Relaxed structures: AuIn

In AuIn, one In atom in 16 was replaced by Hg or Pb. All runs used one cell of 32 atoms, in which the atoms and the lattice relaxed.

AuIn (P63/mmc), relaxed in HSE03:
{"group": "P6_3/mmc", "cell": {"a": 4.305, "c": 5.639}, "sites": [["Au", "2a", 0, 0, 0], ["In", "2d", "1/3", "2/3", 0.75]]}

Hg substituting for In in AuIn (P63/mmc), 1 in 16, relaxed in r2SCAN:
{"group": "P-6m2", "cell": {"a": 8.642, "c": 11.075}, "sites": [["Au", "2h", "1/3", "2/3", 0.1255], ["Au", "2h", "1/3", "2/3", 0.3755], ["Au", "6n", 0.3311, 0.1656, 0.3748], ["Au", "6n", 0.3407, 0.1704, 0.1252], ["Hg", "1a", 0, 0, 0], ["In", "1b", 0, 0, 0.5], ["In", "2i", "2/3", "1/3", 0.2558], ["In", "3j", 0.0019, 0.501, 0], ["In", "3k", 0.5002, 0.0004, 0.5], ["In", "6n", 0.1668, 0.3336, 0.2481]]}

Hg substituting for In in AuIn (P63/mmc), 1 in 16, relaxed in PBEsol:
{"group": "P-6m2", "cell": {"a": 8.591, "c": 10.967}, "sites": [["Au", "2h", "1/3", "2/3", 0.1254], ["Au", "2h", "1/3", "2/3", 0.3753], ["Au", "6n", 0.3317, 0.1658, 0.3749], ["Au", "6n", 0.3387, 0.1694, 0.1251], ["Hg", "1a", 0, 0, 0], ["In", "1b", 0, 0, 0.5], ["In", "2i", "2/3", "1/3", 0.2541], ["In", "3j", 0.0015, 0.5008, 0], ["In", "3k", 0.5002, 0.0004, 0.5], ["In", "6n", 0.1666, 0.3332, 0.2481]]}

Hg substituting for In in AuIn (P63/mmc), 1 in 16, relaxed in HSE03:
{"group": "P-6m2", "cell": {"a": 8.695, "c": 11.067}, "sites": [["Au", "2h", "1/3", "2/3", 0.1254], ["Au", "2h", "1/3", "2/3", 0.3754], ["Au", "6n", 0.3312, 0.1656, 0.3749], ["Au", "6n", 0.3402, 0.1701, 0.1252], ["Hg", "1a", 0, 0, 0], ["In", "1b", 0, 0, 0.5], ["In", "2i", "2/3", "1/3", 0.2558], ["In", "3j", 0.0018, 0.5009, 0], ["In", "3k", 0.5001, 0.0002, 0.5], ["In", "6n", 0.1669, 0.3337, 0.2481]]}

Hg substituting for In in AuIn (P63/mmc), 1 in 16, relaxed in HSE06:
{"group": "P-6m2", "cell": {"a": 8.684, "c": 11.054}, "sites": [["Au", "2h", "1/3", "2/3", 0.1254], ["Au", "2h", "1/3", "2/3", 0.3755], ["Au", "6n", 0.3311, 0.1655, 0.3749], ["Au", "6n", 0.3401, 0.1701, 0.1252], ["Hg", "1a", 0, 0, 0], ["In", "1b", 0, 0, 0.5], ["In", "2i", "2/3", "1/3", 0.2559], ["In", "3j", 0.0019, 0.501, 0], ["In", "3k", 0.5001, 0.0002, 0.5], ["In", "6n", 0.1669, 0.3338, 0.2481]]}

Pb substituting for In in AuIn (P63/mmc), 1 in 16, relaxed in r2SCAN:
{"group": "P-6m2", "cell": {"a": 8.591, "c": 11.273}, "sites": [["Au", "2h", "1/3", "2/3", 0.1252], ["Au", "2h", "1/3", "2/3", 0.3751], ["Au", "6n", 0.3317, 0.1658, 0.3757], ["Au", "6n", 0.3433, 0.1717, 0.1268], ["In", "1b", 0, 0, 0.5], ["In", "2i", "2/3", "1/3", 0.256], ["In", "3j", 0.0011, 0.5005, 0], ["In", "3k", 0.0004, 0.5002, 0.5], ["In", "6n", 0.1669, 0.3337, 0.2503], ["Pb", "1a", 0, 0, 0]]}

Pb substituting for In in AuIn (P63/mmc), 1 in 16, relaxed in PBEsol:
{"group": "P-6m2", "cell": {"a": 8.55, "c": 11.146}, "sites": [["Au", "2h", "1/3", "2/3", 0.1252], ["Au", "2h", "1/3", "2/3", 0.375], ["Au", "6n", 0.3315, 0.1658, 0.3756], ["Au", "6n", 0.343, 0.1715, 0.1266], ["In", "1b", 0, 0, 0.5], ["In", "2i", "2/3", "1/3", 0.2562], ["In", "3j", 0.0014, 0.5007, 0], ["In", "3k", 0.0006, 0.5003, 0.5], ["In", "6n", 0.1668, 0.3336, 0.2502], ["Pb", "1a", 0, 0, 0]]}

Pb substituting for In in AuIn (P63/mmc), 1 in 16, relaxed in HSE03:
{"group": "P-6m2", "cell": {"a": 8.632, "c": 11.294}, "sites": [["Au", "2h", "1/3", "2/3", 0.1252], ["Au", "2h", "1/3", "2/3", 0.3751], ["Au", "6n", 0.3318, 0.1659, 0.3756], ["Au", "6n", 0.3427, 0.1713, 0.1267], ["In", "1b", 0, 0, 0.5], ["In", "2i", "2/3", "1/3", 0.2556], ["In", "3j", 0.0012, 0.5006, 0], ["In", "3k", 0.0005, 0.5002, 0.5], ["In", "6n", 0.1668, 0.3336, 0.2502], ["Pb", "1a", 0, 0, 0]]}

Pb substituting for In in AuIn (P63/mmc), 1 in 16, relaxed in HSE06:
{"group": "P-6m2", "cell": {"a": 8.621, "c": 11.276}, "sites": [["Au", "2h", "1/3", "2/3", 0.1252], ["Au", "2h", "1/3", "2/3", 0.3751], ["Au", "6n", 0.3317, 0.1659, 0.3756], ["Au", "6n", 0.3426, 0.1713, 0.1266], ["In", "1b", 0, 0, 0.5], ["In", "2i", "2/3", "1/3", 0.2556], ["In", "3j", 0.0012, 0.5006, 0], ["In", "3k", 0.0003, 0.5002, 0.5], ["In", "6n", 0.1668, 0.3336, 0.2502], ["Pb", "1a", 0, 0, 0]]}
